Relaxed structures: Cmcm Pd3Te2(110) on Fm-3m Cu(111)

2 cells of Pd3Te2(110) on 18 of Cu(111), with [001] along [10-1]; the film is strained by −1.2% and −5.0% in the plane and +4.4% along its normal. The learned potential PET-MAD placed the film on the substrate, for up to three pairs of terminations. DFT then relaxed up to 6 Å on each side of the interface, with the rest of the substrate held and the rest of the film rigid, and the same atoms of each slab alone.

The interface (108 Cu, 48 Pd and 32 Te atoms), relaxed in r2SCAN+rVV10:
188
Lattice="7.5718 0 0 0 13.1148 0 0 0 40.32" pbc="T T F"
Cu 1.262 0.724 7.083
Cu 3.786 0.724 7.083
Cu 6.31 0.724 7.083
Cu 0.001 2.909 7.083
Cu 2.524 2.909 7.083
Cu 5.048 2.909 7.083
Cu 1.262 5.095 7.083
Cu 3.786 5.095 7.083
Cu 6.31 5.095 7.083
Cu 0.001 7.281 7.083
Cu 2.524 7.281 7.083
Cu 5.048 7.281 7.083
Cu 1.262 9.467 7.083
Cu 3.786 9.467 7.083
Cu 6.31 9.467 7.083
Cu 0.001 11.653 7.083
Cu 2.524 11.653 7.083
Cu 5.048 11.653 7.083
Cu 0 1.452 9.11
Cu 2.524 1.452 9.11
Cu 5.048 1.452 9.11
Cu 1.262 3.638 9.11
Cu 3.786 3.638 9.11
Cu 6.31 3.638 9.11
Cu 0 5.823 9.11
Cu 2.524 5.823 9.11
Cu 5.048 5.823 9.11
Cu 1.262 8.009 9.11
Cu 3.786 8.009 9.11
Cu 6.31 8.009 9.11
Cu 0 10.195 9.11
Cu 2.524 10.195 9.11
Cu 5.048 10.195 9.11
Cu 1.262 12.381 9.11
Cu 3.786 12.381 9.11
Cu 6.31 12.381 9.11
Cu 0.005 0.002 11.143
Cu 2.529 0.002 11.143
Cu 5.053 0.002 11.143
Cu 1.267 2.188 11.143
Cu 3.791 2.188 11.143
Cu 6.315 2.188 11.143
Cu 0.005 4.374 11.143
Cu 2.529 4.374 11.143
Cu 5.053 4.374 11.143
Cu 1.267 6.559 11.143
Cu 3.791 6.559 11.143
Cu 6.315 6.559 11.143
Cu 0.005 8.745 11.143
Cu 2.529 8.745 11.143
Cu 5.053 8.745 11.143
Cu 1.267 10.931 11.143
Cu 3.791 10.931 11.143
Cu 6.315 10.931 11.143
Cu 1.289 0.726 13.196
Cu 3.794 0.735 13.208
Cu 6.327 0.738 13.179
Cu 0.029 2.912 13.185
Cu 2.538 2.899 13.219
Cu 5.073 2.912 13.185
Cu 1.272 5.08 13.2
Cu 3.797 5.084 13.179
Cu 6.33 5.098 13.181
Cu 0.004 7.274 13.191
Cu 2.514 7.273 13.188
Cu 5.04 7.279 13.181
Cu 1.257 9.454 13.2
Cu 3.767 9.462 13.18
Cu 6.299 9.462 13.174
Cu 2.52 11.639 13.182
Cu 7.568 11.646 13.174
Cu 5.037 11.656 13.158
Cu 0.047 1.46 15.227
Cu 3.842 3.598 15.246
Cu 6.379 3.638 15.228
Cu 2.549 5.798 15.218
Cu 5.082 5.803 15.205
Cu 3.75 7.995 15.229
Cu 6.307 7.985 15.221
Cu 5.009 10.199 15.192
Cu 7.536 10.164 15.225
Cu 1.24 12.353 15.203
Cu 3.747 12.374 15.216
Cu 6.269 12.373 15.178
Cu 5.071 1.455 15.262
Cu 1.298 3.605 15.306
Cu 0.044 5.805 15.264
Cu 1.259 7.989 15.287
Cu 2.491 10.164 15.273
Cu 2.543 1.447 15.354
Cu 7.491 13.103 17.147
Cu 6.395 2.225 17.242
Cu 2.664 4.337 17.229
Cu 5.154 4.299 17.239
Cu 3.872 6.499 17.213
Cu 4.989 8.779 17.165
Cu 6.255 10.918 17.225
Cu 4.941 13.073 17.24
Cu 1.387 6.522 17.328
Cu 6.366 6.488 17.267
Cu 7.562 8.682 17.315
Cu 1.144 10.894 17.265
Cu 3.735 10.919 17.264
Cu 2.383 13.022 17.302
Cu 3.807 2.161 17.448
Cu 0.141 4.396 17.388
Cu 2.5 8.758 17.437
Cu 1.319 2.177 17.562
Te 5.778 1.084 19.414
Te 5.61 8.005 19.416
Pd 2.398 10.882 19.432
Pd 5.069 11.55 19.448
Pd 5.04 5.406 19.46
Pd 2.902 7.081 19.49
Pd 7.328 10.16 19.464
Pd 0.511 12.865 19.542
Pd 3.192 0.507 19.574
Pd 6.939 3.507 19.635
Pd 2.012 4.416 19.586
Pd 0.154 6.428 19.561
Pd 4.183 2.967 20.575
Te 1.48 2.07 20.719
Te 1.417 8.663 20.83
Pd 4.016 9.39 20.961
Te 3.53 5.344 21.708
Te 3.567 11.898 21.803
Te 7.386 5.247 21.964
Te 7.38 11.83 21.991
Te 5.495 2.237 22.775
Pd 3.068 1.264 22.94
Te 5.536 8.69 22.92
Pd 0.316 1.15 23.142
Pd 0.359 7.666 23.148
Pd 3.117 7.707 23.179
Pd 5.454 6.141 23.617
Pd 5.438 12.786 23.615
Pd 1.753 5.317 23.861
Pd 1.75 11.916 23.854
Pd 4.109 3.84 24.389
Pd 6.881 3.809 24.396
Pd 4.109 10.397 24.389
Pd 6.881 10.367 24.396
Te 1.732 2.778 24.738
Te 1.732 9.335 24.738
Te 3.612 6.302 25.703
Te 7.398 6.304 25.702
Te 3.612 12.859 25.703
Te 7.398 12.862 25.702
Te 5.497 3.268 26.667
Te 5.497 9.825 26.667
Pd 0.347 2.235 27.01
Pd 3.118 2.201 27.015
Pd 0.347 8.793 27.01
Pd 3.118 8.758 27.015
Pd 5.517 0.736 27.516
Pd 5.517 7.293 27.516
Pd 1.707 6.43 27.768
Pd 1.707 12.988 27.768
Pd 4.114 4.97 28.251
Pd 6.893 4.96 28.253
Pd 4.114 11.527 28.251
Pd 6.893 11.518 28.253
Te 1.721 3.876 28.741
Te 1.721 10.434 28.741
Te 3.57 0.871 29.516
Te 7.441 0.879 29.519
Te 3.57 7.429 29.516
Te 7.441 7.436 29.519
Te 5.503 4.321 30.537
Te 5.503 10.879 30.537
Pd 5.503 1.739 31.246
Pd 0.335 3.332 31.166
Pd 3.099 3.331 31.158
Pd 5.503 8.296 31.246
Pd 0.335 9.89 31.166
Pd 3.099 9.889 31.158
Pd 1.716 0.927 31.732
Pd 1.716 7.485 31.732
Pd 4.075 5.974 32.019
Pd 6.934 5.971 32.015
Pd 4.075 12.531 32.019
Pd 6.934 12.528 32.015
Te 1.721 4.974 32.808
Te 1.721 11.532 32.808
Te 3.753 1.723 33.273
Te 7.246 1.72 33.274
Te 3.753 8.28 33.273
Te 7.246 8.278 33.274

The strained slab of Cmcm Pd3Te2(110) alone (48 Pd and 32 Te atoms), relaxed in r2SCAN+rVV10:
80
Lattice="7.5718 0 0 0 13.1148 0 0 0 28" pbc="T T F"
Te 5.498 1.247 6.752
Te 5.498 7.805 6.752
Pd 0.244 0.263 7.662
Pd 3.18 0.264 7.658
Pd 0.244 6.82 7.662
Pd 3.18 6.822 7.658
Pd 5.499 5.371 7.953
Pd 5.499 11.928 7.953
Pd 1.714 4.518 8.128
Pd 1.714 11.075 8.128
Pd 4.126 2.931 8.447
Pd 6.87 2.931 8.447
Pd 4.126 9.489 8.447
Pd 6.87 9.488 8.447
Te 1.712 1.983 8.843
Te 1.712 8.541 8.842
Te 3.611 5.277 9.806
Te 7.389 5.274 9.808
Te 3.611 11.835 9.806
Te 7.389 11.831 9.808
Te 5.501 2.234 10.709
Te 5.501 8.791 10.709
Pd 0.316 1.171 11.124
Pd 3.117 1.166 11.111
Pd 0.316 7.728 11.124
Pd 3.117 7.723 11.111
Pd 5.506 6.214 11.585
Pd 5.506 12.771 11.585
Pd 1.711 5.316 11.84
Pd 1.711 11.874 11.84
Pd 6.882 3.829 12.361
Pd 4.111 3.86 12.354
Pd 4.111 10.417 12.354
Pd 6.882 10.387 12.361
Te 1.733 2.798 12.703
Te 1.733 9.355 12.703
Te 3.614 6.322 13.668
Te 7.399 6.324 13.667
Te 3.614 12.879 13.668
Te 7.399 12.882 13.667
Te 5.498 3.288 14.632
Te 5.498 9.845 14.632
Pd 3.12 2.221 14.98
Pd 0.349 2.255 14.975
Pd 0.349 8.813 14.975
Pd 3.12 8.778 14.98
Pd 5.519 0.755 15.481
Pd 5.519 7.313 15.481
Pd 1.708 6.45 15.733
Pd 1.708 13.008 15.733
Pd 4.115 4.99 16.216
Pd 6.894 4.981 16.218
Pd 4.115 11.547 16.216
Pd 6.894 11.538 16.218
Te 1.723 3.896 16.706
Te 1.723 10.454 16.706
Te 3.571 0.891 17.481
Te 7.443 0.899 17.483
Te 3.571 7.449 17.481
Te 7.443 7.456 17.483
Te 5.505 4.341 18.502
Te 5.505 10.899 18.502
Pd 0.336 3.352 19.131
Pd 3.1 3.351 19.123
Pd 0.336 9.91 19.131
Pd 3.1 9.908 19.123
Pd 5.504 1.759 19.211
Pd 5.504 8.316 19.211
Pd 1.718 0.947 19.697
Pd 1.718 7.505 19.697
Pd 4.077 5.994 19.983
Pd 6.935 5.991 19.98
Pd 6.935 12.548 19.98
Pd 4.077 12.551 19.983
Te 1.722 4.994 20.773
Te 1.722 11.552 20.773
Te 3.755 1.743 21.238
Te 7.248 1.74 21.239
Te 3.755 8.3 21.238
Te 7.248 8.298 21.239

The interface (108 Cu, 48 Pd and 32 Te atoms), relaxed in r2SCAN+rVV10:
188
Lattice="7.5718 0 0 0 13.1148 0 0 0 40.32" pbc="T T F"
Cu 1.262 0.724 6.755
Cu 3.786 0.724 6.755
Cu 6.31 0.724 6.755
Cu 0.001 2.909 6.755
Cu 2.524 2.909 6.755
Cu 5.048 2.909 6.755
Cu 1.262 5.095 6.755
Cu 3.786 5.095 6.755
Cu 6.31 5.095 6.755
Cu 0.001 7.281 6.755
Cu 2.524 7.281 6.755
Cu 5.048 7.281 6.755
Cu 1.262 9.467 6.755
Cu 3.786 9.467 6.755
Cu 6.31 9.467 6.755
Cu 0.001 11.653 6.755
Cu 2.524 11.653 6.755
Cu 5.048 11.653 6.755
Cu 0 1.452 8.782
Cu 2.524 1.452 8.782
Cu 5.048 1.452 8.782
Cu 1.262 3.638 8.782
Cu 3.786 3.638 8.782
Cu 6.31 3.638 8.782
Cu 0 5.823 8.782
Cu 2.524 5.823 8.782
Cu 5.048 5.823 8.782
Cu 1.262 8.009 8.782
Cu 3.786 8.009 8.782
Cu 6.31 8.009 8.782
Cu 0 10.195 8.782
Cu 2.524 10.195 8.782
Cu 5.048 10.195 8.782
Cu 1.262 12.381 8.782
Cu 3.786 12.381 8.782
Cu 6.31 12.381 8.782
Cu 0.005 0.002 10.815
Cu 2.529 0.002 10.815
Cu 5.053 0.002 10.815
Cu 1.267 2.188 10.815
Cu 3.791 2.188 10.815
Cu 6.315 2.188 10.815
Cu 0.005 4.374 10.815
Cu 2.529 4.374 10.815
Cu 5.053 4.374 10.815
Cu 1.267 6.559 10.815
Cu 3.791 6.559 10.815
Cu 6.315 6.559 10.815
Cu 0.005 8.745 10.815
Cu 2.529 8.745 10.815
Cu 5.053 8.745 10.815
Cu 1.267 10.931 10.815
Cu 3.791 10.931 10.815
Cu 6.315 10.931 10.815
Cu 6.308 0.725 12.842
Cu 7.57 2.921 12.846
Cu 1.264 5.095 12.835
Cu 6.301 5.091 12.845
Cu 0.004 7.293 12.843
Cu 1.276 9.478 12.849
Cu 0.006 11.663 12.839
Cu 1.271 0.727 12.854
Cu 3.782 0.703 12.882
Cu 2.533 2.895 12.872
Cu 5.045 2.904 12.868
Cu 3.782 5.075 12.854
Cu 2.536 7.283 12.859
Cu 5.045 7.272 12.865
Cu 3.794 9.459 12.88
Cu 6.31 9.475 12.861
Cu 2.54 11.643 12.871
Cu 5.04 11.645 12.883
Cu 7.553 5.806 14.846
Cu 5.034 1.423 14.905
Cu 7.57 1.456 14.859
Cu 1.267 3.633 14.889
Cu 6.298 3.63 14.917
Cu 2.522 5.799 14.879
Cu 5.013 5.775 14.901
Cu 1.28 8.028 14.881
Cu 6.297 8.004 14.892
Cu 0.015 10.209 14.874
Cu 1.298 12.372 14.892
Cu 6.316 12.373 14.875
Cu 2.535 1.415 14.956
Cu 3.791 3.591 14.96
Cu 3.795 7.995 14.954
Cu 2.554 10.164 14.951
Cu 5.041 10.171 14.972
Cu 3.772 12.333 15.012
Cu 1.212 6.546 16.815
Cu 6.24 6.482 16.843
Cu 0.071 13.084 16.838
Cu 1.255 2.174 16.9
Cu 6.285 2.163 16.897
Cu 7.569 4.347 16.925
Cu 2.566 4.363 16.946
Cu 3.756 6.549 16.945
Cu 0.006 8.785 16.864
Cu 1.294 10.938 16.898
Cu 6.326 10.942 16.912
Cu 5.081 13.065 16.931
Cu 3.772 2.116 17.064
Cu 5.052 4.309 17.086
Cu 2.549 8.718 17.07
Cu 5.062 8.734 17.084
Cu 3.829 10.898 17.172
Cu 2.555 13.096 17.163
Te 7.137 7.419 19.011
Te 6.832 0.641 19.092
Pd 4.934 5.981 19.132
Pd 2.252 6.93 19.058
Pd 6.627 3.327 19.195
Pd 6.531 9.932 19.241
Pd 4.204 0.49 19.257
Pd 1.69 1.603 19.332
Te 1.511 4.297 19.267
Te 1.575 10.388 19.324
Pd 3.917 3.316 19.363
Pd 3.919 9.023 19.448
Te 4.782 11.276 20.723
Pd 2.34 12.421 20.818
Pd 0.169 5.833 21.058
Pd 7.235 12.056 21.166
Te 5.436 4.482 21.315
Pd 3.063 5.602 21.262
Te 3.208 1.638 21.771
Te 3.398 8.121 22.065
Te 6.978 1.365 22.5
Te 7.087 8.114 22.451
Te 1.389 4.949 23.236
Pd 3.918 10.577 23.245
Te 1.456 11.551 23.171
Pd 3.808 3.948 23.541
Pd 6.581 3.842 23.723
Pd 6.66 10.504 23.67
Pd 1.479 2.357 23.832
Pd 1.539 8.977 23.881
Pd 5.004 1.534 24.214
Pd 5.099 8.132 24.185
Pd 2.747 0.06 24.793
Pd 7.547 0.091 24.786
Pd 2.747 6.618 24.793
Pd 7.547 6.648 24.786
Te 5.169 5.586 25.135
Te 5.169 12.144 25.135
Te 3.264 2.555 26.1
Te 7.05 2.553 26.101
Te 3.264 9.113 26.1
Te 7.05 9.111 26.101
Te 1.363 6.077 27.064
Te 1.363 12.634 27.064
Pd 3.785 5.044 27.407
Pd 6.556 5.01 27.413
Pd 3.785 11.601 27.407
Pd 6.556 11.567 27.413
Pd 1.383 3.544 27.914
Pd 1.383 10.101 27.914
Pd 5.228 2.613 28.115
Pd 5.228 9.171 28.115
Pd 2.784 1.194 28.542
Pd 2.784 7.752 28.542
Pd 0.019 1.18 28.759
Pd 0.019 7.737 28.759
Te 5.176 0.099 29.115
Te 5.176 6.657 29.115
Te 3.372 3.606 29.789
Te 3.372 10.163 29.789
Te 7.102 3.699 30.046
Te 7.102 10.257 30.046
Te 1.63 0.443 30.924
Te 1.63 7 30.924
Pd 6.758 6.092 31.342
Pd 6.758 12.65 31.342
Pd 1.556 4.457 31.649
Pd 4.035 6.058 31.601
Pd 1.556 11.014 31.649
Pd 4.035 12.616 31.601
Pd 0.15 2.149 32.128
Pd 5.412 3.714 32.138
Pd 0.15 8.707 32.128
Pd 5.412 10.271 32.138
Pd 3.065 2.139 32.327
Pd 3.065 8.696 32.327
Te 5.47 1.208 33.12
Te 5.47 7.765 33.12
Te 3.325 4.416 33.632
Te 3.325 10.973 33.632

The strained slab of Cmcm Pd3Te2(110) alone (48 Pd and 32 Te atoms), relaxed in r2SCAN+rVV10:
80
Lattice="7.5718 0 0 0 13.1148 0 0 0 28.8" pbc="T T F"
Te 7.103 0.784 6.903
Te 7.103 7.341 6.904
Te 1.631 4.052 7.373
Te 1.632 10.609 7.372
Pd 6.856 3.061 8.241
Pd 6.856 9.618 8.24
Pd 1.601 1.534 8.377
Pd 3.869 3.106 8.393
Pd 1.601 8.091 8.377
Pd 3.87 9.663 8.393
Pd 5.282 0.753 8.834
Pd 5.282 7.311 8.834
Pd 0.225 5.723 8.936
Pd 0.225 12.28 8.934
Pd 2.951 5.702 9.181
Pd 2.951 12.259 9.181
Te 5.405 4.774 9.575
Te 5.405 11.331 9.575
Te 3.304 1.532 10.437
Te 3.304 8.09 10.438
Te 7.089 1.61 10.734
Te 7.089 8.166 10.733
Te 1.371 5.085 11.385
Te 1.371 11.643 11.384
Pd 3.789 4.019 11.727
Pd 3.789 10.577 11.728
Pd 6.558 3.988 11.974
Pd 6.558 10.546 11.974
Pd 1.456 2.554 12.355
Pd 1.456 9.111 12.354
Pd 5.114 1.621 12.623
Pd 5.114 8.178 12.622
Pd 2.74 0.123 13.099
Pd 7.541 0.153 13.091
Pd 2.74 6.68 13.099
Pd 7.541 6.71 13.091
Te 5.163 5.648 13.441
Te 5.163 12.206 13.441
Te 3.257 2.618 14.405
Te 7.043 2.615 14.406
Te 3.257 9.175 14.405
Te 7.043 9.173 14.406
Te 1.357 6.139 15.369
Te 1.357 12.696 15.369
Pd 3.779 5.106 15.712
Pd 6.55 5.072 15.718
Pd 6.55 11.629 15.718
Pd 3.779 11.663 15.712
Pd 1.377 3.606 16.219
Pd 1.377 10.164 16.219
Pd 5.222 2.675 16.42
Pd 5.222 9.233 16.42
Pd 2.778 1.256 16.848
Pd 2.778 7.814 16.848
Pd 0.012 1.242 17.064
Pd 0.012 7.799 17.064
Te 5.17 0.161 17.421
Te 5.17 6.719 17.421
Te 3.366 3.668 18.095
Te 3.366 10.225 18.095
Te 7.096 3.761 18.351
Te 7.096 10.319 18.351
Te 1.624 0.505 19.229
Te 1.624 7.062 19.229
Pd 6.752 6.155 19.647
Pd 6.752 12.712 19.647
Pd 4.029 6.12 19.906
Pd 4.029 12.678 19.906
Pd 1.549 4.519 19.955
Pd 1.549 11.077 19.955
Pd 0.144 2.211 20.433
Pd 5.406 3.776 20.443
Pd 0.144 8.769 20.433
Pd 5.406 10.333 20.443
Pd 3.059 2.201 20.632
Pd 3.059 8.758 20.632
Te 5.463 1.27 21.425
Te 5.463 7.827 21.425
Te 3.318 4.478 21.937
Te 3.318 11.036 21.937

The interface (108 Cu, 48 Pd and 32 Te atoms), relaxed in r2SCAN+rVV10:
188
Lattice="7.5718 0 0 0 13.1148 0 0 0 40.32" pbc="T T F"
Cu 1.262 0.724 6.814
Cu 3.786 0.724 6.814
Cu 6.31 0.724 6.814
Cu 0.001 2.909 6.814
Cu 2.524 2.909 6.814
Cu 5.048 2.909 6.814
Cu 1.262 5.095 6.814
Cu 3.786 5.095 6.814
Cu 6.31 5.095 6.814
Cu 0.001 7.281 6.814
Cu 2.524 7.281 6.814
Cu 5.048 7.281 6.814
Cu 1.262 9.467 6.814
Cu 3.786 9.467 6.814
Cu 6.31 9.467 6.814
Cu 0.001 11.653 6.814
Cu 2.524 11.653 6.814
Cu 5.048 11.653 6.814
Cu 0 1.452 8.841
Cu 2.524 1.452 8.841
Cu 5.048 1.452 8.841
Cu 1.262 3.638 8.841
Cu 3.786 3.638 8.841
Cu 6.31 3.638 8.841
Cu 0 5.823 8.841
Cu 2.524 5.823 8.841
Cu 5.048 5.823 8.841
Cu 1.262 8.009 8.841
Cu 3.786 8.009 8.841
Cu 6.31 8.009 8.841
Cu 0 10.195 8.841
Cu 2.524 10.195 8.841
Cu 5.048 10.195 8.841
Cu 1.262 12.381 8.841
Cu 3.786 12.381 8.841
Cu 6.31 12.381 8.841
Cu 0.005 0.002 10.874
Cu 2.529 0.002 10.874
Cu 5.053 0.002 10.874
Cu 1.267 2.188 10.874
Cu 3.791 2.188 10.874
Cu 6.315 2.188 10.874
Cu 0.005 4.374 10.874
Cu 2.529 4.374 10.874
Cu 5.053 4.374 10.874
Cu 1.267 6.559 10.874
Cu 3.791 6.559 10.874
Cu 6.315 6.559 10.874
Cu 0.005 8.745 10.874
Cu 2.529 8.745 10.874
Cu 5.053 8.745 10.874
Cu 1.267 10.931 10.874
Cu 3.791 10.931 10.874
Cu 6.315 10.931 10.874
Cu 1.265 0.72 12.906
Cu 3.784 0.723 12.905
Cu 6.317 0.721 12.91
Cu 0.007 2.906 12.924
Cu 2.531 2.918 12.92
Cu 5.051 2.91 12.919
Cu 1.274 5.097 12.929
Cu 3.793 5.103 12.927
Cu 6.318 5.094 12.917
Cu 0.007 7.278 12.906
Cu 2.527 7.278 12.911
Cu 5.059 7.28 12.905
Cu 1.265 9.463 12.924
Cu 3.793 9.467 12.919
Cu 6.313 9.475 12.919
Cu 2.526 11.651 12.917
Cu 5.051 11.66 12.927
Cu 7.57 11.654 12.929
Cu 2.518 1.442 14.937
Cu 5.042 1.413 14.939
Cu 3.801 7.97 14.941
Cu 6.326 8 14.936
Cu 0.013 1.411 14.965
Cu 1.265 3.631 14.987
Cu 3.794 3.645 14.985
Cu 6.312 3.622 14.963
Cu 0.017 5.804 14.974
Cu 2.53 5.814 15.008
Cu 5.061 5.812 14.976
Cu 1.259 7.967 14.967
Cu 0.007 10.188 14.987
Cu 2.531 10.179 14.964
Cu 5.05 10.202 14.985
Cu 1.256 12.361 14.974
Cu 3.782 12.369 14.975
Cu 6.314 12.371 15.006
Cu 6.291 2.076 16.911
Cu 3.817 2.175 16.931
Cu 2.553 8.633 16.913
Cu 5.027 8.731 16.931
Cu 2.5 0.012 16.967
Cu 1.215 2.186 16.987
Cu 5.066 4.351 17.04
Cu 7.544 4.37 17.027
Cu 6.344 6.571 16.965
Cu 0.057 8.744 16.987
Cu 1.301 10.928 17.028
Cu 3.778 10.907 17.039
Cu 2.517 4.344 17.062
Cu 1.255 6.49 17.119
Cu 3.819 6.498 17.056
Cu 6.327 10.902 17.059
Cu 0.016 13.048 17.115
Cu 5.025 13.057 17.052
Te 2.573 1.728 19.143
Te 6.272 8.299 19.146
Te 6.457 2.863 19.259
Pd 6.14 5.503 19.291
Te 2.391 9.409 19.265
Pd 2.707 12.049 19.293
Pd 1.145 4.403 19.358
Pd 0.124 10.94 19.358
Te 3.504 5.61 19.509
Te 5.347 12.173 19.502
Pd 4.337 3.301 20.796
Pd 4.513 9.864 20.794
Pd 0.676 2.204 21.121
Pd 0.602 8.757 21.13
Pd 5.803 0.881 21.455
Pd 3.047 7.441 21.451
Pd 3.018 0.698 21.593
Te 0.653 6.055 21.59
Pd 5.829 7.255 21.594
Te 0.622 12.612 21.585
Te 2.549 3.189 22.828
Te 6.301 9.742 22.827
Te 6.312 3.16 22.859
Te 2.542 9.725 22.861
Te 4.448 0.093 23.702
Te 4.396 6.651 23.702
Pd 1.994 5.623 23.936
Pd 2.015 12.202 23.949
Pd 6.854 12.188 23.933
Pd 6.833 5.649 23.952
Pd 4.437 4.127 24.561
Pd 4.437 10.684 24.561
Pd 0.627 3.264 24.813
Pd 0.627 9.821 24.813
Pd 3.029 1.792 25.304
Pd 5.801 1.761 25.311
Pd 3.029 8.349 25.304
Pd 5.801 8.319 25.311
Te 0.652 0.73 25.653
Te 0.652 7.287 25.653
Te 2.532 4.254 26.619
Te 6.318 4.256 26.618
Te 2.532 10.811 26.619
Te 6.318 10.814 26.618
Te 4.417 1.22 27.582
Te 4.417 7.777 27.582
Pd 2.038 0.153 27.93
Pd 6.839 0.187 27.925
Pd 2.038 6.71 27.93
Pd 6.839 6.745 27.925
Pd 4.434 5.259 28.485
Pd 4.434 11.816 28.485
Pd 0.639 4.354 28.686
Pd 0.639 10.911 28.686
Pd 3.045 2.886 29.177
Pd 5.811 2.88 29.167
Pd 3.045 9.444 29.177
Pd 5.811 9.437 29.167
Te 0.645 1.813 29.556
Te 0.645 8.371 29.556
Te 2.503 5.372 30.496
Te 6.362 5.374 30.49
Te 2.503 11.93 30.496
Te 6.362 11.931 30.49
Te 4.434 2.081 31.438
Te 4.434 8.639 31.438
Pd 2.007 1.15 31.84
Pd 6.857 1.146 31.843
Pd 2.007 7.707 31.84
Pd 6.857 7.703 31.843
Pd 4.432 6.106 32.128
Pd 4.432 12.664 32.128
Pd 0.645 5.33 32.416
Pd 0.645 11.888 32.416
Pd 2.958 3.811 32.598
Pd 5.909 3.813 32.598
Pd 2.958 10.369 32.598
Pd 5.909 10.37 32.598
Te 0.647 2.859 33.523
Te 0.647 9.416 33.523

The strained slab of Cmcm Pd3Te2(110) alone (48 Pd and 32 Te atoms), relaxed in r2SCAN+rVV10:
80
Lattice="7.5718 0 0 0 13.1148 0 0 0 28" pbc="T T F"
Te 2.411 2.366 6.796
Te 6.438 2.364 6.801
Te 2.411 8.923 6.796
Te 6.438 8.921 6.801
Te 4.427 5.726 7.274
Te 4.427 12.283 7.274
Pd 2.082 4.677 8.054
Pd 6.768 4.675 8.062
Pd 2.082 11.234 8.054
Pd 6.768 11.233 8.062
Pd 4.424 3.209 8.303
Pd 4.424 9.766 8.303
Pd 0.64 2.342 8.766
Pd 0.64 8.899 8.766
Pd 3.052 0.78 8.932
Pd 5.801 0.778 8.944
Pd 3.052 7.337 8.932
Pd 5.801 7.336 8.944
Te 0.642 6.34 9.502
Te 0.642 12.898 9.502
Te 2.554 3.242 10.534
Te 6.29 3.233 10.529
Te 2.554 9.799 10.534
Te 6.29 9.79 10.529
Te 4.417 0.182 11.314
Te 4.417 6.74 11.314
Pd 2.015 5.675 11.784
Pd 6.824 5.686 11.779
Pd 2.015 12.232 11.784
Pd 6.824 12.243 11.779
Pd 4.433 4.182 12.277
Pd 4.433 10.739 12.277
Pd 0.622 3.319 12.528
Pd 0.622 9.877 12.528
Pd 3.024 1.847 13.02
Pd 5.796 1.817 13.027
Pd 3.024 8.405 13.02
Pd 5.796 8.374 13.027
Te 0.647 0.785 13.369
Te 0.647 7.343 13.369
Te 2.527 4.309 14.334
Te 6.313 4.312 14.333
Te 2.527 10.867 14.334
Te 6.313 10.869 14.333
Te 4.412 1.276 15.298
Te 4.412 7.833 15.298
Pd 2.034 0.208 15.646
Pd 6.834 0.243 15.641
Pd 2.034 6.766 15.646
Pd 6.834 6.8 15.641
Pd 4.43 5.315 16.2
Pd 4.43 11.872 16.2
Pd 0.634 4.409 16.401
Pd 0.634 10.967 16.401
Pd 3.041 2.942 16.893
Pd 5.806 2.935 16.883
Pd 3.041 9.499 16.893
Pd 5.806 9.493 16.883
Te 0.641 1.869 17.272
Te 0.641 8.426 17.272
Te 2.498 5.428 18.211
Te 6.357 5.429 18.206
Te 2.498 11.985 18.211
Te 6.357 11.987 18.206
Te 4.429 2.137 19.154
Te 4.429 8.694 19.154
Pd 2.003 1.205 19.556
Pd 6.852 1.201 19.559
Pd 2.003 7.763 19.556
Pd 6.852 7.759 19.559
Pd 4.427 6.162 19.844
Pd 4.427 12.719 19.844
Pd 0.64 5.386 20.131
Pd 0.64 11.943 20.131
Pd 2.954 3.867 20.314
Pd 5.904 3.868 20.314
Pd 2.954 10.424 20.314
Pd 5.904 10.426 20.314
Te 0.642 2.914 21.239
Te 0.642 9.472 21.239
